Relaxed structures from a DFT study of an O vacancy in a stack of amorphous Al2O3 between Mo(110) electrodes with 6.2 more O per nm²

They can include metastable forms and reference structures, such as a clean host or a free molecule. Learned potentials proposed many of the starting structures, and made any amorphous part.

A periodic cell (Al66Mo80O112), relaxed in r2SCAN:
258
Lattice="10.3305 0 0 -0.961 10.8722 0 -0.2995 -0.2662 28.168" pbc="T T T"
Mo 1.621 2.446 0.016
Mo 9.382 2.971 0.026
Mo 6.504 3.817 0.01
Mo 4.085 4.519 0.013
Mo 8.806 5.819 0.039
Mo 0.979 7.802 -0.003
Mo 6.891 1.117 0.115
Mo 4.259 1.671 0.117
Mo 1.062 5.267 0.106
Mo 3.43 9.939 0.066
Mo 0.83 10.61 0.098
Mo 3.583 7.238 0.186
Mo -0.449 9.567 2.13
Mo 7.271 10.174 2.134
Mo 2.944 0.717 2.223
Mo 7.944 2.021 2.217
Mo 2.679 3.441 2.186
Mo 7.692 4.789 2.191
Mo 2.428 6.146 2.225
Mo -0.221 6.883 2.23
Mo 7.454 7.522 2.176
Mo 4.84 8.171 2.201
Mo 0.294 1.398 2.253
Mo 5.321 2.725 2.259
Mo 0.004 4.082 2.258
Mo 5.071 5.445 2.253
Mo 2.158 8.88 2.272
Mo 4.625 10.826 2.257
Mo 9.4 0.375 4.418
Mo 3.886 4.446 4.445
Mo 6.287 6.49 4.415
Mo 0.99 7.863 4.418
Mo 8.666 8.552 4.435
Mo 6.802 1.045 4.47
Mo 4.14 1.718 4.469
Mo 1.487 2.41 4.453
Mo 9.163 3.117 4.458
Mo 6.537 3.743 4.465
Mo 1.226 5.158 4.459
Mo 8.91 5.817 4.468
Mo 3.635 7.177 4.456
Mo 6.042 9.216 4.462
Mo 3.42 9.882 4.466
Mo 0.752 10.562 4.454
Mo 5.051 5.426 6.625
Mo 7.47 7.553 6.621
Mo -0.459 9.574 6.616
Mo 2.956 0.678 6.716
Mo 0.279 1.41 6.659
Mo 7.975 2.032 6.717
Mo 5.369 2.688 6.687
Mo 2.678 3.408 6.651
Mo 0.013 4.111 6.707
Mo 7.694 4.796 6.679
Mo 2.42 6.13 6.659
Mo -0.247 6.854 6.714
Mo 4.849 8.134 6.702
Mo 2.2 8.839 6.714
Mo 7.23 10.24 6.742
Mo 5.613 -0.058 6.792
Mo 3.921 4.267 8.84
Mo 8.799 5.962 8.768
Mo 6.13 6.223 8.774
Mo 0.954 7.981 8.808
Mo 9.658 0.482 8.865
Mo 4.189 1.632 8.861
Mo 1.553 2.367 8.891
Mo 9.186 3.319 8.899
Mo 6.618 3.587 8.942
Mo 1.318 5.133 8.855
Mo 6.023 8.819 8.943
Mo 8.734 8.76 8.9
Mo 0.878 10.544 8.881
Mo 3.525 9.711 8.974
Mo 3.548 7.111 9.057
Mo 6.842 1.099 9.161
O 7.455 7.42 10.044
O -0.332 4.991 10.129
O 7.12 10.321 10.133
O 2.609 1.135 10.215
O 2.295 3.857 10.227
O 4.589 5.714 10.223
O 1.697 6.682 10.239
O 4.99 0.363 10.279
O -0.093 2.155 10.259
O 4.529 8.505 10.534
O 6.466 4.163 10.98
Al 0.187 6.572 11.367
O 7.241 1.434 11.497
Al 3.696 0.42 11.622
Al 2.7 3.27 11.816
Al 5.239 5.148 11.821
Al 7.54 7.258 11.817
Al 8.127 -0.055 11.897
Al -0.157 2.177 12.03
Al 7.205 3.046 12.113
O 8.881 6.226 12.142
O 0.401 8.248 12.108
O 3.966 2.099 12.198
O 9.836 0.446 12.25
O 5.877 6.773 12.298
O 7.897 8.934 12.329
Al 4.59 8.147 12.383
O 1.28 10.51 12.395
O 8.92 3.353 12.536
O 3.609 4.683 12.546
Al -0.405 9.843 12.499
O 3.671 9.941 12.639
O 0.843 5.526 12.677
O 3.027 7.359 12.695
O 1.331 2.751 12.81
Al 1.987 8.866 12.811
Al 9.537 4.891 13.335
Al 2.441 5.825 13.348
O 5.987 3.78 13.36
O 6.537 10.584 13.643
Al 4.454 2.721 13.82
O 5.062 8.556 14.138
Al 7.714 9.317 14.088
Al 4.746 10.43 14.09
O 5.403 1.343 14.344
O -0.862 9.617 14.285
O 8.137 5.332 14.41
O 1.73 8.686 14.536
Al 1.796 3.264 14.679
O 0.09 4.079 14.771
Al 6.759 4.287 14.914
O 2.244 5.185 14.994
O 7.399 7.911 15.054
O 8.004 3.029 15.435
O -0.19 6.965 15.419
Al 0.156 8.737 15.476
Al 8.412 6.568 15.584
Al 5.618 7.661 15.633
O 5.883 5.789 15.66
O 3.81 10.391 15.678
Al 2.85 8.978 15.875
Al 4.876 1.347 16.092
O 5.545 3.287 16.14
Al 0.819 5.607 16.091
O 1.045 2.335 16.184
Al 9.659 3.17 16.217
O 3.911 7.66 16.336
O 1.394 9.28 16.808
Al 7.188 2.62 16.946
O 6.363 9.07 17.031
O 9.236 9.127 16.999
O 6.324 1.069 17.116
O -0.412 4.714 17.134
Al 5.583 4.918 17.246
O 8.124 6.632 17.313
O 1.727 6.406 17.44
O 3.558 1.345 17.451
Al 1.808 1.716 17.632
O 8.845 2.133 17.596
Al 7.82 8.323 17.683
O 7.146 4.218 17.798
Al 3.58 6.674 17.775
O 3.869 4.794 17.906
Al 0.238 9.572 18.025
Al 5.761 10.439 17.959
O 5.439 6.602 18.116
Al 8.713 5.234 18.486
O 1.212 0.339 18.595
O 4.227 9.901 18.625
Al 4.184 0.465 18.881
O 1.729 2.96 18.924
Al 1.146 6.822 19.073
O 7.621 0.306 19.331
Al 8.538 1.932 19.331
Al 2.995 4.153 19.259
O 2.98 7.572 19.276
O 0.342 8.549 19.43
O -0.506 6.363 19.495
O 7.598 8.186 19.482
Al 6.293 6.842 19.625
O 9.305 3.773 19.707
O 7.482 5.631 19.893
O 2.191 10.331 19.915
O 5.148 1.348 19.975
O 2.067 5.471 20.03
Al 0.49 3.043 20.191
Al 3.407 9.08 20.184
O -0.294 1.407 20.33
O 7.197 2.73 20.273
Al 9.198 7.877 20.388
Al 1.51 -0.119 20.459
O 3.831 3.501 20.662
Al 6.515 0.386 20.811
O 4.95 6.629 20.757
Al 7.773 4.286 20.937
Al 5.49 2.798 21.037
Al 3.178 6.531 20.973
O 4.775 9.645 21.184
O -0.821 9.802 21.277
O 2.626 8.079 21.685
Al 9.527 0.472 21.845
O 2.022 0.815 21.822
O 1.136 3.533 21.797
O 6.139 4.378 21.861
O 6.951 10.554 21.945
O 6.073 1.53 22.209
Al 2.92 3.777 22.225
O 9.078 7.523 22.182
O 8.898 4.701 22.281
O 8.945 2.106 22.438
O 3.468 5.468 22.413
Al 5.337 5.902 22.433
Al 5.895 9.192 22.484
O 6.272 7.482 22.691
Al -0.331 3.456 22.826
Al -0.979 9.14 23.135
Al 3.015 0.868 23.223
Al 7.411 1.94 23.231
O 3.691 2.559 23.235
Al 8.934 6.128 23.288
Al 2.22 8.517 23.345
O -0.093 0.111 23.479
O 2.846 10.151 23.666
O 0.522 8.547 23.87
O 5.373 9.229 24.191
O 7.129 3.307 24.303
O 0.046 5.769 24.278
O 5.161 5.879 24.325
O 7.938 8.979 24.328
O 0.163 3.003 24.411
O 7.621 6.129 24.443
O 7.419 0.854 24.607
O 2.524 7.281 24.599
Al 6.619 7.681 24.567
Al 0.493 1.239 24.755
O 2.223 1.29 24.77
O 2.575 4.309 24.859
Al 3.505 5.845 25.047
Al 4.128 10.247 24.966
Al 6.466 4.791 25.06
Al 3.553 2.658 25.172
Al 0.699 7.248 25.212
O 4.866 1.116 25.287
Al 7.526 10.489 25.252
Al 0.834 4.441 25.357
Al 6.317 2.136 25.476
O 5.139 3.554 25.713
O 9.912 0.404 25.998
O 1.197 5.962 26.455
O 6.589 7.741 26.452
O -0.373 8.069 26.451
O 4.115 9.41 26.503
O 7.021 4.994 26.813
O 4.062 5.882 26.762
O 7.298 2.313 26.944
O 0.342 3.482 26.852
O 6.746 10.414 26.906
O 2.976 2.643 26.961
Mo 8.375 7.933 27.885
Mo 5.872 6.367 27.972
Mo 5.669 8.933 27.98
Mo 9.363 0.266 28.081

A periodic cell (Al66Mo80O112), relaxed in r2SCAN:
258
Lattice="10.3305 0 0 -0.961 10.8722 0 -0.2995 -0.2662 28.168" pbc="T T T"
Mo 1.642 2.429 0.008
Mo 9.403 2.938 0.022
Mo 6.537 3.814 0.04
Mo 4.122 4.487 0.004
Mo 8.817 5.801 0.029
Mo 6.904 1.1 0.121
Mo 4.278 1.658 0.109
Mo 1.089 5.26 0.105
Mo 3.445 9.903 0.068
Mo 0.856 10.592 0.108
Mo 3.591 7.218 0.193
Mo -0.431 9.538 2.132
Mo 7.292 10.148 2.135
Mo 2.963 0.692 2.214
Mo 7.969 1.991 2.22
Mo 2.703 3.418 2.172
Mo 0.03 4.053 2.248
Mo 7.72 4.758 2.198
Mo 2.456 6.12 2.225
Mo -0.195 6.853 2.23
Mo 7.481 7.497 2.174
Mo 4.868 8.143 2.199
Mo 0.317 1.37 2.256
Mo 5.339 2.698 2.267
Mo 5.095 5.427 2.262
Mo 2.179 8.851 2.287
Mo 4.642 10.801 2.252
Mo 9.432 0.338 4.42
Mo 3.906 4.426 4.449
Mo 6.312 6.461 4.421
Mo 1.021 7.822 4.421
Mo 8.69 8.512 4.433
Mo 6.831 1.009 4.47
Mo 4.153 1.689 4.464
Mo 1.514 2.372 4.451
Mo 9.192 3.077 4.458
Mo 6.561 3.717 4.461
Mo 1.258 5.113 4.458
Mo 8.931 5.789 4.462
Mo 3.663 7.15 4.471
Mo 6.068 9.182 4.461
Mo 3.443 9.849 4.46
Mo 0.771 10.524 4.463
Mo 5.082 5.419 6.646
Mo 7.497 7.511 6.648
Mo -0.408 9.524 6.603
Mo 2.977 0.644 6.713
Mo 0.298 1.341 6.702
Mo 8.013 1.985 6.716
Mo 5.369 2.688 6.655
Mo 2.703 3.378 6.654
Mo 0.06 4.056 6.677
Mo 7.726 4.743 6.659
Mo 2.466 6.085 6.675
Mo -0.195 6.774 6.688
Mo 4.891 8.106 6.729
Mo 2.244 8.801 6.719
Mo 7.288 10.185 6.741
Mo 5.63 -0.063 6.765
Mo 8.872 5.804 8.747
Mo 4.172 1.619 8.838
Mo 6.601 3.599 8.85
Mo 6.215 6.232 8.815
Mo 1.016 7.876 8.8
Mo 9.555 0.217 8.92
Mo 6.748 0.932 8.939
Mo 1.585 2.324 8.886
Mo 9.275 3.215 8.899
Mo 3.969 4.257 8.884
Mo 1.356 5.053 8.88
Mo 8.826 8.515 8.856
Mo 0.832 10.463 8.898
Mo 6.106 8.983 9.017
Mo 3.55 9.688 8.961
Mo 3.625 7.103 9.072
O -0.266 4.903 10.139
O 7.331 7.621 10.101
O 2.585 1.074 10.213
O 4.992 0.378 10.276
O 0.009 2.03 10.271
O 2.328 3.774 10.292
O 4.641 5.715 10.265
O 1.734 6.617 10.264
O 6.867 10.636 10.354
O 4.534 8.509 10.544
O 6.352 4.082 11.001
Al 7.737 3.04 11.159
Al 0.144 6.572 11.309
Al 3.646 0.344 11.56
Al 7.491 7.331 11.831
Al 2.863 3.256 11.871
Al 5.263 5.134 11.943
Al 0.022 2.156 12.033
O 8.789 6.209 12.019
Al 8.026 0.139 12.094
O 7.058 1.666 12.102
O 0.345 8.215 12.138
O 4.077 2.024 12.159
O 9.086 3.376 12.285
O 5.854 6.817 12.347
O 9.78 0.517 12.371
Al 4.534 8.139 12.387
O 7.952 8.97 12.387
O 1.208 10.494 12.39
Al -0.507 9.806 12.475
O 3.535 4.733 12.556
O 0.729 5.536 12.702
O 2.963 7.361 12.721
O 3.631 9.936 12.653
Al 1.913 8.856 12.824
Al 5.642 2.313 12.946
O 1.513 2.701 12.941
Al 9.376 4.902 13.216
Al 2.348 5.813 13.301
O 5.827 4.001 13.388
O 6.489 10.532 13.76
Al 7.723 9.319 14.14
Al 4.683 10.37 14.147
O 4.967 8.535 14.184
O 5.395 1.329 14.343
O -0.868 9.642 14.322
O 8.049 5.396 14.358
Al 1.373 3.37 14.618
O -0.243 3.921 14.62
O 1.705 8.686 14.561
Al 6.635 4.371 14.879
O 2.056 5.029 14.973
O 7.364 7.917 15.084
O -0.207 6.98 15.443
O 7.819 3.099 15.455
Al 0.137 8.76 15.495
Al 8.388 6.568 15.579
O 5.822 5.813 15.715
Al 5.58 7.675 15.667
O 3.745 10.434 15.701
Al 2.818 9 15.898
Al 4.897 1.42 16.072
O 1.067 2.404 16.116
Al 9.485 3.208 16.185
Al 0.804 5.705 16.196
O 5.41 3.279 16.25
O 3.872 7.684 16.378
O 1.36 9.3 16.824
Al 7.075 2.673 16.988
O 6.329 9.079 17.038
O 9.202 9.142 17.013
O 6.305 1.075 17.116
O -0.442 4.732 17.073
Al 5.53 4.935 17.289
O 8.106 6.637 17.312
O 3.524 1.389 17.403
O 1.72 6.465 17.481
Al 1.784 1.778 17.609
O 8.787 2.175 17.563
Al 7.789 8.327 17.684
O 7.099 4.254 17.842
Al 3.586 6.731 17.838
O 3.822 4.859 17.947
Al 0.2 9.615 18.028
Al 5.742 10.454 17.964
O 5.428 6.64 18.151
Al 8.681 5.267 18.504
O 1.177 0.395 18.557
O 4.202 9.932 18.623
Al 4.166 0.508 18.843
O 1.694 3.014 18.905
Al 1.132 6.887 19.116
O 7.607 0.337 19.322
Al 8.517 1.966 19.319
Al 2.956 4.2 19.293
O 2.956 7.622 19.305
O 0.322 8.601 19.44
O -0.526 6.411 19.474
O 7.575 8.215 19.484
O 9.289 3.801 19.673
Al 6.276 6.876 19.662
O 7.471 5.668 19.919
O 2.161 10.382 19.881
O 5.124 1.383 19.956
O 2.033 5.524 20.059
Al 0.465 3.07 20.194
Al 3.375 9.135 20.198
O -0.314 1.434 20.315
O 7.177 2.757 20.268
Al 1.483 -0.088 20.447
Al 9.172 7.928 20.396
O 3.794 3.53 20.678
Al 6.498 0.417 20.803
O 4.919 6.648 20.767
Al 5.454 2.82 21.047
Al 7.736 4.309 20.952
Al 3.154 6.57 21.007
O 4.756 9.678 21.18
O -0.852 9.824 21.259
O 2.597 8.123 21.695
Al 9.511 0.49 21.841
O 1.998 0.829 21.813
O 1.113 3.555 21.798
O 6.109 4.398 21.864
O 6.931 10.579 21.935
O 6.059 1.551 22.2
O 9.072 7.545 22.178
Al 2.893 3.803 22.262
O 8.884 4.718 22.267
O 8.929 2.122 22.426
O 3.449 5.497 22.43
Al 5.32 5.927 22.443
Al 5.881 9.214 22.482
O 6.269 7.503 22.667
Al -0.354 3.474 22.835
Al -0.995 9.156 23.147
Al 2.994 0.879 23.214
Al 7.401 1.938 23.232
O 3.685 2.557 23.214
Al 8.928 6.144 23.28
Al 2.203 8.539 23.364
O -0.1 0.124 23.464
O 2.831 10.171 23.667
O 0.504 8.556 23.877
O 5.347 9.23 24.179
O 7.147 3.312 24.298
O 0.039 5.767 24.261
O 5.157 5.922 24.326
O 7.914 8.992 24.319
O 0.144 3.006 24.409
O 7.61 6.137 24.422
O 7.399 0.849 24.602
O 2.515 7.29 24.598
Al 6.595 7.68 24.561
Al 0.48 1.245 24.755
O 2.209 1.305 24.757
O 2.566 4.309 24.815
Al 6.461 4.795 25.049
Al 4.12 10.261 24.967
Al 3.494 5.85 25.052
Al 3.555 2.659 25.159
Al 0.694 7.24 25.211
O 4.858 1.127 25.288
Al 7.508 10.491 25.263
Al 0.832 4.436 25.354
Al 6.308 2.151 25.477
O 5.125 3.569 25.642
O 9.901 0.401 25.986
O 1.206 5.942 26.431
O 6.588 7.73 26.442
O -0.367 8.054 26.451
O 4.122 9.42 26.497
O 0.361 3.469 26.849
O 7.022 4.974 26.799
O 4.062 5.864 26.759
O 7.291 2.304 26.943
O 2.994 2.64 26.947
O 6.747 10.404 26.912
Mo 8.377 7.896 27.878
Mo 5.878 6.344 27.964
Mo 5.676 8.911 27.98
Mo 9.38 0.247 28.081
Mo 0.695 7.518 28.164

A periodic cell (Al66Mo80O113), relaxed in r2SCAN:
259
Lattice="10.3305 0 0 -0.961 10.8722 0 -0.2995 -0.2662 28.168" pbc="T T T"
Mo 1.614 2.441 0.013
Mo 9.378 2.965 0.029
Mo 6.504 3.823 0.022
Mo 8.804 5.817 0.037
Mo 0.977 7.798 0
Mo 6.89 1.112 0.119
Mo 4.256 1.668 0.104
Mo 1.056 5.267 0.11
Mo 3.427 9.919 0.064
Mo 0.829 10.601 0.096
Mo 3.581 7.238 0.188
Mo -0.451 9.558 2.13
Mo 7.27 10.166 2.138
Mo 2.945 0.705 2.215
Mo 7.944 2.011 2.22
Mo 2.683 3.432 2.178
Mo 7.692 4.782 2.193
Mo 2.43 6.135 2.224
Mo -0.224 6.875 2.233
Mo 7.452 7.515 2.177
Mo 4.84 8.162 2.204
Mo 0.296 1.39 2.254
Mo 5.319 2.714 2.259
Mo 0.003 4.074 2.258
Mo 5.069 5.437 2.255
Mo 2.153 8.867 2.28
Mo 4.622 10.816 2.255
Mo 9.406 0.36 4.415
Mo 1.494 2.394 4.446
Mo 3.882 4.433 4.443
Mo 6.287 6.477 4.421
Mo 0.992 7.848 4.42
Mo 8.667 8.541 4.442
Mo 6.806 1.034 4.47
Mo 4.14 1.708 4.466
Mo 9.163 3.108 4.454
Mo 6.538 3.732 4.465
Mo 1.226 5.145 4.46
Mo 8.905 5.809 4.472
Mo 3.634 7.162 4.462
Mo 6.045 9.201 4.463
Mo 3.423 9.868 4.469
Mo 0.754 10.548 4.459
Mo 2.682 3.4 6.648
Mo 5.051 5.419 6.639
Mo 7.473 7.544 6.638
Mo -0.458 9.556 6.618
Mo 2.962 0.658 6.715
Mo 0.286 1.403 6.655
Mo 7.984 2.008 6.709
Mo 5.36 2.678 6.674
Mo 0.026 4.096 6.68
Mo 7.696 4.784 6.693
Mo 2.427 6.112 6.664
Mo -0.246 6.835 6.718
Mo 4.855 8.11 6.713
Mo 2.202 8.815 6.724
Mo 7.229 10.229 6.743
Mo 4.653 10.794 6.79
Mo 8.793 5.939 8.768
Mo 6.092 6.198 8.829
Mo 0.955 7.96 8.812
Mo 9.67 0.482 8.861
Mo 4.207 1.619 8.864
Mo 1.571 2.345 8.889
Mo 9.238 3.311 8.921
Mo 6.603 3.564 8.893
Mo 3.912 4.255 8.874
Mo 1.313 5.109 8.86
Mo 8.7 8.763 8.908
Mo 0.878 10.519 8.871
Mo 6.006 8.783 8.956
Mo 3.531 9.685 8.975
Mo 3.546 7.076 9.09
Mo 6.84 1.1 9.168
O 7.467 7.367 10.044
O -0.316 4.969 10.123
O 7.327 10.14 10.103
O 2.621 1.091 10.2
O 2.278 3.818 10.239
O 1.69 6.651 10.245
O 4.997 0.337 10.27
O -0.026 2.116 10.282
O 4.575 5.675 10.28
O 4.511 8.483 10.546
O 6.434 4.17 10.985
O 7.337 1.294 11.331
Al 7.673 3.001 11.317
Al 0.2 6.525 11.397
Al 3.709 0.377 11.624
Al 2.713 3.251 11.83
Al 7.548 7.213 11.825
Al 7.258 10.715 11.858
Al 5.258 5.094 11.964
Al -0.027 2.097 12.069
O 8.879 6.16 12.103
O 0.431 8.193 12.12
O 9.904 0.385 12.237
O 3.992 2.074 12.154
O 5.88 6.787 12.311
O 7.987 8.873 12.336
O 9.024 3.293 12.425
Al 4.595 8.135 12.428
O 1.296 10.459 12.381
Al -0.379 9.77 12.518
O 3.528 4.649 12.565
O 3.689 9.924 12.638
O 0.825 5.484 12.709
O 3.04 7.319 12.751
Al 2.01 8.83 12.841
O 1.421 2.681 12.893
Al 9.509 4.827 13.332
O 5.79 4.037 13.421
Al 2.413 5.779 13.396
O 6.58 10.528 13.565
Al 4.693 2.665 13.67
Al 7.746 9.296 14.089
Al 4.786 10.47 14.091
O 5.063 8.587 14.175
O 5.628 1.376 14.314
O -0.837 9.604 14.3
O 8.13 5.35 14.387
O 1.718 8.656 14.557
O 0.018 3.971 14.736
Al 1.71 3.191 14.766
O 3.369 2.482 14.867
Al 6.713 4.34 14.89
O 2.185 5.079 15.03
O 7.413 7.928 15.08
O 7.938 3.079 15.448
O -0.199 6.949 15.444
Al 0.153 8.718 15.505
Al 8.39 6.554 15.601
O 3.693 10.498 15.579
O 5.913 5.869 15.706
Al 5.62 7.712 15.674
Al 2.836 9.041 15.876
Al 4.683 1.506 15.977
Al 0.807 5.615 16.142
O 0.953 2.312 16.239
Al 9.579 3.165 16.224
O 5.528 3.383 16.164
O 3.895 7.724 16.359
O 1.376 9.298 16.825
Al 7.088 2.656 16.94
O 6.345 9.124 17.008
O 9.222 9.13 17.012
O 6.166 1.128 17.103
O -0.444 4.72 17.123
Al 5.579 4.96 17.259
O 8.109 6.655 17.333
O 3.479 1.385 17.478
O 1.716 6.432 17.46
O 8.757 2.14 17.589
Al 1.746 1.725 17.682
Al 7.788 8.35 17.682
Al 3.575 6.719 17.788
O 7.12 4.246 17.854
O 3.858 4.849 17.934
Al 5.712 10.51 17.908
Al 0.211 9.598 18.033
O 5.427 6.662 18.136
Al 8.682 5.258 18.495
O 1.157 0.345 18.646
O 4.208 9.918 18.599
Al 4.188 0.507 18.843
O 1.682 3.002 18.939
Al 1.141 6.857 19.094
O 7.569 0.333 19.308
Al 8.48 1.954 19.321
Al 2.964 4.183 19.263
O 2.958 7.598 19.288
O -0.52 6.419 19.477
O 7.575 8.227 19.485
O 0.334 8.619 19.482
Al 6.275 6.882 19.644
O 9.27 3.822 19.706
O 7.474 5.686 19.936
O 2.208 10.366 19.901
O 5.125 1.371 19.98
O 2.042 5.501 20.056
Al 0.438 3.06 20.195
Al 3.41 9.113 20.157
O 9.951 1.453 20.333
O 7.176 2.747 20.306
Al 9.164 7.902 20.396
Al 0.56 10.657 20.465
O 3.806 3.525 20.665
Al 6.489 0.407 20.801
O 4.924 6.651 20.769
Al 7.751 4.311 20.943
Al 5.463 2.814 21.044
Al 3.156 6.56 20.991
O 4.766 9.656 21.173
O -0.872 9.807 21.297
O 2.604 8.108 21.695
Al 9.509 0.492 21.84
O 1.971 0.755 21.834
O 1.109 3.532 21.803
O 6.114 4.396 21.874
O 6.923 10.583 21.947
O 6.033 1.539 22.221
Al 2.893 3.796 22.217
O 9.068 7.53 22.191
O 8.879 4.709 22.295
O 3.446 5.487 22.434
Al 5.321 5.92 22.431
O 8.926 2.111 22.475
Al 5.88 9.206 22.475
O 6.269 7.497 22.685
Al -0.354 3.461 22.835
Al -1.002 9.151 23.139
Al 2.981 0.87 23.216
Al 7.38 1.936 23.233
O 3.648 2.566 23.229
Al 8.92 6.138 23.293
Al 2.205 8.54 23.353
O -0.14 0.119 23.498
O 2.836 10.172 23.678
O 0.505 8.569 23.88
O 5.35 9.228 24.184
O 7.107 3.308 24.31
O 0.031 5.787 24.294
O 5.153 5.909 24.331
O 7.919 8.982 24.339
O 0.149 3.021 24.422
O 7.608 6.137 24.449
O 7.375 0.851 24.618
O 2.507 7.3 24.61
Al 6.596 7.686 24.561
Al 0.471 1.254 24.752
O 2.2 1.296 24.771
O 2.559 4.323 24.872
Al 3.493 5.86 25.038
Al 4.127 10.27 24.96
Al 6.454 4.801 25.056
Al 3.529 2.665 25.163
Al 0.687 7.267 25.214
Al 7.521 10.503 25.242
O 4.838 1.134 25.316
Al 0.82 4.456 25.361
Al 6.294 2.151 25.483
O 5.113 3.572 25.712
O 9.894 0.428 26.006
O 1.183 5.978 26.47
O 6.577 7.74 26.458
O -0.377 8.088 26.465
O 4.122 9.442 26.506
O 7.013 4.993 26.815
O 4.05 5.889 26.761
O 7.283 2.315 26.95
O 0.335 3.488 26.859
O 6.749 10.412 26.91
O 2.96 2.643 26.96
Mo 8.368 7.928 27.886
Mo 5.866 6.368 27.971
Mo 5.667 8.935 27.98
Mo 9.36 0.264 28.079
Mo 3.803 4.242 28.157
